Relaxed crystal structures

Cu2AuSn (Pmmn), relaxed in r2SCAN:
{"group": "Pmmn", "origin": 2, "cell": {"a": 5.809, "b": 4.416, "c": 4.9}, "sites": [["Sn", "2a", 0.25, 0.25, 0.3233], ["Au", "2b", 0.25, 0.75, 0.6887], ["Cu", "4f", 0.0007, 0.25, 0.8445]]}

NaAu2Sn (Cmcm), relaxed in r2SCAN:
{"group": "Cmcm", "cell": {"a": 4.45, "b": 10.882, "c": 7.262}, "sites": [["Na", "4c", 0, 0.4438, 0.25], ["Sn", "4c", 0, 0.7332, 0.25], ["Au", "8f", 0, 0.1226, 0.0585]]}

Ca2Au4CdSn (Amm2), relaxed in r2SCAN:
{"group": "Amm2", "cell": {"a": 7.354, "b": 4.058, "c": 12.004}, "sites": [["Ca", "2a", 0, 0, 0.44], ["Sn", "2a", 0, 0, 0.72], ["Ca", "2b", 0.5, 0, 0.5296], ["Cd", "2b", 0.5, 0, 0.247], ["Au", "4c", 0.1987, 0, 0.0998], ["Au", "4c", 0.3043, 0, 0.8674]]}

LiAu2Sn (P63/mmc), relaxed in r2SCAN:
{"group": "P6_3/mmc", "cell": {"a": 4.618, "c": 8.225}, "sites": [["Li", "2a", 0, 0, 0], ["Au", "4f", "1/3", "2/3", 0.5843], ["Sn", "2c", "1/3", "2/3", 0.25]]}

NaAu2Sn (P63/mmc), relaxed in r2SCAN:
{"group": "P6_3/mmc", "cell": {"a": 4.921, "c": 8.093}, "sites": [["Na", "2a", 0, 0, 0], ["Au", "4f", "1/3", "2/3", 0.5847], ["Sn", "2c", "1/3", "2/3", 0.25]]}

Au2CuSn (P63/mmc), relaxed in r2SCAN:
{"group": "P6_3/mmc", "cell": {"a": 4.403, "c": 8.818}, "sites": [["Cu", "2a", 0, 0, 0], ["Au", "4f", "1/3", "2/3", 0.5897], ["Sn", "2c", "1/3", "2/3", 0.25]]}

LiCuAuSn (P-3m1), relaxed in r2SCAN:
{"group": "P-3m1", "cell": {"a": 4.452, "c": 7.906}, "sites": [["Li", "1a", 0, 0, 0], ["Li", "1b", 0, 0, 0.5], ["Sn", "2d", "1/3", "2/3", 0.239], ["Au", "2d", "1/3", "2/3", 0.5978], ["Cu", "2d", "1/3", "2/3", 0.9204]]}

Li2CuAu3Sn2 (P3m1), relaxed in r2SCAN:
{"group": "P3m1", "cell": {"a": 4.537, "c": 8.077}, "sites": [["Li", "1a", 0, 0, 0.005], ["Li", "1a", 0, 0, 0.5129], ["Sn", "1b", "1/3", "2/3", 0.2553], ["Au", "1b", "1/3", "2/3", 0.6117], ["Cu", "1b", "1/3", "2/3", 0.9307], ["Sn", "1c", "2/3", "1/3", 0.7541], ["Au", "1c", "2/3", "1/3", 0.079], ["Au", "1c", "2/3", "1/3", 0.4158]]}
